Relaxed structures from a DFT study of BN adsorbed on Al/Sc-terminated Al3Sc(111)

They can include metastable forms and reference structures, such as a clean host or a free molecule. Learned potentials proposed many of the starting structures, and made any amorphous part.

A slab (Al48BNSc16), relaxed in rev-vdW-DF2 with the first 32 atoms held:
66
Lattice="11.5808 0 0 -5.7904 10.0292 0 0 0 22.5" pbc="T T F"
Sc 0 0 6
Al 2.895 0 6
Sc 5.79 0 6
Al 8.686 0 6
Al -1.448 2.507 6
Al 1.448 2.507 6
Al 4.343 2.507 6
Al 7.238 2.507 6
Sc -2.895 5.015 6
Al 0 5.015 6
Sc 2.895 5.015 6
Al 5.79 5.015 6
Al -4.343 7.522 6
Al -1.448 7.522 6
Al 1.448 7.522 6
Al 4.343 7.522 6
Al 1.448 0.836 8.364
Al 4.343 0.836 8.364
Al 7.238 0.836 8.364
Al 10.133 0.836 8.364
Sc 0 3.343 8.364
Al 2.895 3.343 8.364
Sc 5.79 3.343 8.364
Al 8.686 3.343 8.364
Al -1.448 5.85 8.364
Al 1.448 5.85 8.364
Al 4.343 5.85 8.364
Al 7.238 5.85 8.364
Sc -2.895 8.358 8.364
Al 0 8.358 8.364
Sc 2.895 8.358 8.364
Al 5.79 8.358 8.364
Al 0 1.669 10.722
Sc 2.892 1.671 10.749
Al 5.78 1.675 10.724
Al -1.439 4.191 10.727
Al 7.216 4.192 10.731
Sc -0.007 6.692 10.694
Sc 5.792 6.689 10.69
Al 1.444 9.173 10.735
Al 4.339 9.172 10.735
Al 1.41 4.161 10.791
Al 4.376 4.157 10.791
Al -2.9 6.708 10.784
Al 2.892 6.729 10.786
Al -4.323 9.177 10.779
Al -1.479 9.176 10.781
Sc 8.679 1.673 10.89
Sc 2.892 5.006 13.048
Sc 5.835 0.025 13.061
Sc 11.523 0.027 13.065
Al -1.062 2.712 13.121
Al 6.847 2.709 13.118
Sc 8.681 4.908 13.102
Al 2.887 9.533 13.16
Al 0.047 5.103 13.261
Al 5.726 5.098 13.26
Al 1.369 7.441 13.296
Al 4.421 7.441 13.28
Al -4.321 7.546 13.254
Al -1.484 7.539 13.258
Al -2.906 9.975 13.266
Al 1.536 2.482 13.365
Al 4.254 2.497 13.377
B 8.69 1.452 13.715
N 8.683 2.846 13.736

A slab (Al48BNSc16), relaxed in rev-vdW-DF2 with the first 32 atoms held:
66
Lattice="11.5808 0 0 -5.7904 10.0292 0 0 0 22.5" pbc="T T F"
Sc 0 0 6
Al 2.895 0 6
Sc 5.79 0 6
Al 8.686 0 6
Al -1.448 2.507 6
Al 1.448 2.507 6
Al 4.343 2.507 6
Al 7.238 2.507 6
Sc -2.895 5.015 6
Al 0 5.015 6
Sc 2.895 5.015 6
Al 5.79 5.015 6
Al -4.343 7.522 6
Al -1.448 7.522 6
Al 1.448 7.522 6
Al 4.343 7.522 6
Al 1.448 0.836 8.364
Al 4.343 0.836 8.364
Al 7.238 0.836 8.364
Al 10.133 0.836 8.364
Sc 0 3.343 8.364
Al 2.895 3.343 8.364
Sc 5.79 3.343 8.364
Al 8.686 3.343 8.364
Al -1.448 5.85 8.364
Al 1.448 5.85 8.364
Al 4.343 5.85 8.364
Al 7.238 5.85 8.364
Sc -2.895 8.358 8.364
Al 0 8.358 8.364
Sc 2.895 8.358 8.364
Al 5.79 8.358 8.364
Sc 2.897 1.674 10.69
Sc 8.678 1.677 10.693
Al -1.45 4.158 10.736
Al 1.445 4.158 10.734
Al -2.907 6.69 10.724
Al 2.896 6.684 10.722
Sc 5.786 6.685 10.747
Al -1.469 9.207 10.731
Al 1.457 9.206 10.728
Al -0.004 1.714 10.786
Al 5.785 1.693 10.785
Al 4.364 4.162 10.778
Al 7.208 4.162 10.781
Al -4.311 9.171 10.791
Al 4.305 9.175 10.791
Sc -0.007 6.687 10.89
Sc 5.788 10.022 13.048
Sc -2.848 5.042 13.062
Sc 2.842 5.039 13.063
Al -1.841 7.727 13.12
Al 1.836 7.726 13.126
Sc -0.006 9.923 13.103
Al -0.005 4.521 13.162
Al 2.831 0.086 13.261
Al 8.732 0.09 13.262
Al 1.526 2.426 13.282
Al 10.056 2.428 13.295
Al 4.365 2.53 13.255
Al 7.203 2.524 13.259
Al 5.782 4.961 13.267
Al 4.432 7.497 13.364
Al 7.149 7.511 13.371
B -0.001 6.468 13.714
N -0.003 7.861 13.735

A slab (Al48BNSc16), relaxed in rev-vdW-DF2 with the first 32 atoms held:
66
Lattice="11.5808 0 0 -5.7904 10.0292 0 0 0 22.5" pbc="T T F"
Sc 0 0 6
Al 2.895 0 6
Sc 5.79 0 6
Al 8.686 0 6
Al -1.448 2.507 6
Al 1.448 2.507 6
Al 4.343 2.507 6
Al 7.238 2.507 6
Sc -2.895 5.015 6
Al 0 5.015 6
Sc 2.895 5.015 6
Al 5.79 5.015 6
Al -4.343 7.522 6
Al -1.448 7.522 6
Al 1.448 7.522 6
Al 4.343 7.522 6
Al 1.448 0.836 8.364
Al 4.343 0.836 8.364
Al 7.238 0.836 8.364
Al 10.133 0.836 8.364
Sc 0 3.343 8.364
Al 2.895 3.343 8.364
Sc 5.79 3.343 8.364
Al 8.686 3.343 8.364
Al -1.448 5.85 8.364
Al 1.448 5.85 8.364
Al 4.343 5.85 8.364
Al 7.238 5.85 8.364
Sc -2.895 8.358 8.364
Al 0 8.358 8.364
Sc 2.895 8.358 8.364
Al 5.79 8.358 8.364
Al 0.017 1.684 10.734
Sc 2.894 1.668 10.69
Al 5.768 1.683 10.731
Al -1.431 4.192 10.736
Al 7.229 4.186 10.724
Sc -0.009 6.689 10.693
Sc 5.79 6.69 10.747
Al 1.442 9.179 10.728
Al 4.346 9.194 10.722
Al 1.409 4.161 10.786
Al 4.378 4.162 10.791
Al -2.895 6.721 10.781
Al 2.892 6.728 10.791
Al -4.317 9.184 10.779
Al -1.469 9.188 10.785
Sc 8.681 1.676 10.89
Sc 2.901 5.02 13.049
Sc 11.532 0.034 13.063
Sc 5.879 0.058 13.103
Al 6.864 2.744 13.121
Sc 8.686 4.961 13.061
Al 2.912 9.59 13.124
Al -1.023 2.758 13.161
Al 1.556 2.48 13.281
Al 4.236 2.519 13.26
Al 0.03 5.121 13.295
Al 1.393 7.436 13.262
Al -1.48 7.544 13.259
Al -4.301 7.557 13.267
Al -2.904 9.998 13.255
Al 5.755 5.097 13.372
Al 4.409 7.457 13.365
N 7.666 1.085 13.737
B 8.875 1.779 13.716

A slab (Al48BNSc16), relaxed in rev-vdW-DF2 with the first 32 atoms held:
66
Lattice="11.5808 0 0 -5.7904 10.0292 0 0 0 22.5" pbc="T T F"
Sc 0 0 6
Al 2.895 0 6
Sc 5.79 0 6
Al 8.686 0 6
Al -1.448 2.507 6
Al 1.448 2.507 6
Al 4.343 2.507 6
Al 7.238 2.507 6
Sc -2.895 5.015 6
Al 0 5.015 6
Sc 2.895 5.015 6
Al 5.79 5.015 6
Al -4.343 7.522 6
Al -1.448 7.522 6
Al 1.448 7.522 6
Al 4.343 7.522 6
Al 1.448 0.836 8.364
Al 4.343 0.836 8.364
Al 7.238 0.836 8.364
Al 10.133 0.836 8.364
Sc 0 3.343 8.364
Al 2.895 3.343 8.364
Sc 5.79 3.343 8.364
Al 8.686 3.343 8.364
Al -1.448 5.85 8.364
Al 1.448 5.85 8.364
Al 4.343 5.85 8.364
Al 7.238 5.85 8.364
Sc -2.895 8.358 8.364
Al 0 8.358 8.364
Sc 2.895 8.358 8.364
Al 5.79 8.358 8.364
Sc 2.892 1.664 10.724
Al 5.785 1.669 10.7
Sc 8.682 1.665 10.72
Sc -0.005 6.683 10.718
Sc 5.784 6.688 10.745
Al -0.005 1.712 10.767
Al -1.431 4.173 10.78
Al 1.421 4.172 10.782
Al 4.363 4.173 10.761
Al 7.205 4.17 10.763
Al -2.892 6.723 10.774
Al 2.881 6.723 10.775
Al -4.324 9.174 10.76
Al -1.46 9.172 10.772
Al 1.449 9.174 10.765
Al 4.315 9.176 10.761
Sc -0.002 0.018 13.043
Sc 5.787 0.13 13.148
Al 4.111 2.48 13.105
Al 7.471 2.462 13.096
Sc 2.902 5.04 13.079
Sc 8.67 5.036 13.081
Al -2.938 9.971 13.196
Al 2.93 9.965 13.176
Al 1.386 2.548 13.315
Al -1.387 2.559 13.306
Al -0.009 5.037 13.275
Al 5.783 5.352 13.317
Al -4.269 7.589 13.271
Al -1.441 7.556 13.282
Al 1.436 7.558 13.277
Al 4.263 7.592 13.274
N 5.791 2.121 14.088
B 5.798 3.494 14.223

A slab (Al48BNSc16), relaxed in rev-vdW-DF2 with the first 32 atoms held:
66
Lattice="11.5808 0 0 -5.7904 10.0292 0 0 0 22.5" pbc="T T F"
Sc 0 0 6
Al 2.895 0 6
Sc 5.79 0 6
Al 8.686 0 6
Al -1.448 2.507 6
Al 1.448 2.507 6
Al 4.343 2.507 6
Al 7.238 2.507 6
Sc -2.895 5.015 6
Al 0 5.015 6
Sc 2.895 5.015 6
Al 5.79 5.015 6
Al -4.343 7.522 6
Al -1.448 7.522 6
Al 1.448 7.522 6
Al 4.343 7.522 6
Al 1.448 0.836 8.364
Al 4.343 0.836 8.364
Al 7.238 0.836 8.364
Al 10.133 0.836 8.364
Sc 0 3.343 8.364
Al 2.895 3.343 8.364
Sc 5.79 3.343 8.364
Al 8.686 3.343 8.364
Al -1.448 5.85 8.364
Al 1.448 5.85 8.364
Al 4.343 5.85 8.364
Al 7.238 5.85 8.364
Sc -2.895 8.358 8.364
Al 0 8.358 8.364
Sc 2.895 8.358 8.364
Al 5.79 8.358 8.364
Al -0.026 1.703 10.75
Al 5.799 1.685 10.74
Sc 8.68 1.674 10.688
Al 1.426 4.194 10.731
Al 4.338 4.177 10.731
Sc 0.012 6.686 10.693
Al -4.354 9.186 10.711
Al -1.432 9.174 10.712
Al -1.417 4.162 10.78
Al 7.195 4.16 10.788
Al -2.9 6.728 10.801
Al 2.892 6.735 10.77
Sc 5.781 6.681 10.753
Al 1.459 9.195 10.781
Al 4.325 9.197 10.791
Sc 2.886 1.661 10.899
Sc 2.888 5.019 13.044
Sc 8.673 5.008 13.047
Sc 0.11 0.061 13.083
Sc 5.686 0.05 13.104
Al -2.894 9.488 13.072
Al 4.617 2.721 13.176
Al 1.048 2.798 13.175
Al 1.48 7.564 13.249
Al 7.314 2.505 13.256
Al 10.037 2.494 13.267
Al -0.036 5.121 13.288
Al -1.356 7.403 13.281
Al 4.301 7.579 13.264
Al 2.903 10.02 13.257
Al 5.804 5.066 13.365
Al 7.146 7.424 13.393
N 3.858 1.025 13.72
B 2.57 1.563 13.72
